Relaxed surfaces of CsNbTeO6 (P312)

Miller indices refer to the conventional cell with roughly a = 5.2 Å, c = 6.9 Å. A slab's termination, or an adsorbate's site, needn't be the most stable one. Unless it was free, the lattice is the bulk crystal's, which may come from another functional.

A (0001) slab (4 Cs, 4 Nb, 24 O and 4 Te atoms), relaxed in r2SCAN:
36
Lattice="5.3248 0 0 0 9.2228 0 0 0 29.8219" pbc="T T F"
Cs 0.07 9.113 8.554
O 1.615 2.684 10.342
O 4.223 1.743 10.415
O 4.778 4.704 10.417
O 2.132 0.01 10.494
O 1.579 6.514 10.492
O 4.334 7.44 10.567
Nb 5.323 3.096 11.383
Te 2.646 1.552 11.546
Te 0.028 6.148 11.575
Nb 2.671 7.68 11.7
O 1.079 1.872 12.609
O 3.683 2.814 12.55
O 0.594 4.623 12.591
O 3.179 0.078 12.709
O 3.774 6.374 12.692
O 1.035 7.329 12.757
Cs 0.055 0.006 14.939
Cs 2.608 4.618 14.883
O 4.213 1.763 17.13
O 1.627 2.718 17.065
O 4.808 4.69 17.113
O 2.069 0.011 17.231
O 1.583 6.483 17.213
O 4.304 7.425 17.272
Nb 5.316 3.069 18.122
Te 2.635 1.537 18.247
Te 0.016 6.164 18.276
Nb 2.664 7.708 18.439
O 1.083 1.903 19.33
O 3.653 2.829 19.255
O 0.53 4.622 19.328
O 3.209 0.093 19.404
O 3.764 6.354 19.407
O 1.048 7.296 19.48
Cs 2.593 4.501 21.268

A (0001) slab (2 Cs, 2 Nb, 12 O and 2 Te atoms), relaxed in r2SCAN with the first 6 atoms held:
18
Lattice="5.3248 0 0 -2.6624 4.6114 0 0 0 27.5599" pbc="T T F"
Cs 0 0 12.649
O 2.111 0.042 14.911
O 4.233 1.807 14.911
O 1.643 2.762 14.911
Te 2.662 1.537 16.009
Nb 0 3.074 16.009
O 2.048 0.077 8.522
O 4.233 1.735 8.522
O 1.705 2.799 8.522
Nb 0 3.074 9.375
Te 2.662 1.537 9.65
O 3.153 0.006 10.699
O 1.091 1.878 10.699
O 3.743 2.728 10.699
O 3.107 0.03 17.198
O 1.135 1.905 17.198
O 3.745 2.676 17.198
Cs 0 0 18.874

A (11-22) slab (5 Cs, 5 Nb, 30 O and 5 Te atoms), relaxed in r2SCAN:
45
Lattice="8.5746 0 0 0 9.2228 0 0 0 25.2272" pbc="T T F"
O 4.81 9.144 7.776
O 2.768 6.742 7.914
O 2.633 2.37 8.058
Cs 8.573 0.04 8.477
Nb 4.015 1.537 8.687
O 5.537 2.805 8.701
O 5.685 6.75 8.68
Te 3.996 7.709 8.775
O 2.955 9.172 9.451
O 7.07 4.561 10.289
Cs 1.649 4.662 10.354
Nb 5.95 6.136 10.54
O 4.356 1.847 10.644
O 7.324 1.832 10.626
Te 5.838 3.068 10.593
O 4.162 7.103 10.584
O 7.413 7.504 10.698
O 4.685 4.57 10.831
O 0.215 9.215 12.314
O 6.085 2.851 12.506
O 6.136 6.459 12.514
Nb 7.594 1.571 12.614
Te 7.594 7.725 12.614
Cs 3.307 9.134 12.614
O 0.528 2.851 12.721
O 0.477 6.459 12.713
O 6.398 9.215 12.914
O 1.928 4.57 14.396
O 7.775 7.504 14.53
O 2.257 1.847 14.583
O 7.863 1.832 14.601
Te 0.775 3.068 14.635
O 2.451 7.103 14.643
Nb 0.663 6.136 14.688
O 8.118 4.561 14.939
Cs 4.965 4.662 14.873
O 3.658 9.172 15.777
Nb 2.599 1.537 16.541
O 1.076 2.805 16.526
O 0.929 6.75 16.547
Te 2.618 7.709 16.452
Cs 6.615 0.04 16.75
O 3.981 2.37 17.169
O 3.845 6.742 17.313
O 1.803 9.144 17.451

A (10-12) slab (8 Cs, 8 Nb, 48 O and 8 Te atoms), relaxed in r2SCAN with the first 30 atoms held:
72
Lattice="10.6496 0 0 0 11.4119 0 0 0 27.2434" pbc="T T F"
O 1.571 10.478 11.67
O 6.896 10.478 11.67
Nb 2.662 0.737 11.811
Nb 7.987 0.737 11.811
O 3.214 2.66 11.769
O 8.539 2.66 11.769
O 4.773 9.051 12.709
O 10.098 9.051 12.709
Te 0 10.906 12.716
Te 5.325 10.906 12.716
O 1.019 1.132 12.883
O 6.344 1.132 12.883
O 3.754 0.36 13.445
O 9.079 0.36 13.445
Cs 0 3.958 13.622
Cs 5.325 3.958 13.622
O 1.643 7.523 13.823
O 6.968 7.523 13.823
O 4.233 6.751 14.385
O 9.558 6.751 14.385
Nb 0 8.422 14.527
Nb 5.325 8.422 14.527
O 0.551 10.345 14.485
O 5.876 10.345 14.485
O 2.111 5.324 15.425
O 7.436 5.324 15.425
Te 2.662 7.18 15.432
Te 7.987 7.18 15.432
O 3.682 8.817 15.598
O 9.006 8.817 15.598
Cs 10.579 0.481 8.248
O 6.97 3.72 8.462
O 1.503 3.751 8.563
O 5.414 6.187 8.732
O 4.091 2.971 8.847
O 9.552 3.009 9.001
O 0.196 6.389 9.034
Nb 5.322 4.525 9.251
Nb 0.005 4.721 9.523
O 2.033 1.444 10.038
O 7.5 1.37 9.992
Te 2.636 3.303 10.035
Te 7.964 3.264 10.02
O 3.649 4.901 10.361
O 8.877 4.95 10.367
Cs 2.684 7.695 10.739
Cs 7.844 7.721 10.736
O 6.387 4.064 10.858
O 1.148 4.242 10.996
O 4.285 11.231 11.126
O 9.641 11.239 11.104
Cs 2.658 0.254 16.243
O 1.106 8.026 16.17
O 6.417 8.023 16.192
Cs 8.098 0.281 16.259
O 4.15 3.538 16.414
O 9.5 3.614 16.352
O 1.513 3.04 16.689
O 6.827 3.078 16.764
Nb 2.638 4.651 17.223
Nb 8.001 4.681 17.248
O 3.28 6.534 17.175
O 8.525 6.557 17.22
Te 10.633 3.268 17.837
Te 5.31 3.337 17.908
O 1.086 4.724 18.433
O 10.529 1.602 18.478
O 6.415 4.828 18.452
O 5.225 1.736 18.691
O 9.152 4.134 18.736
O 3.851 4.298 18.748
Cs 5.362 7.565 18.954
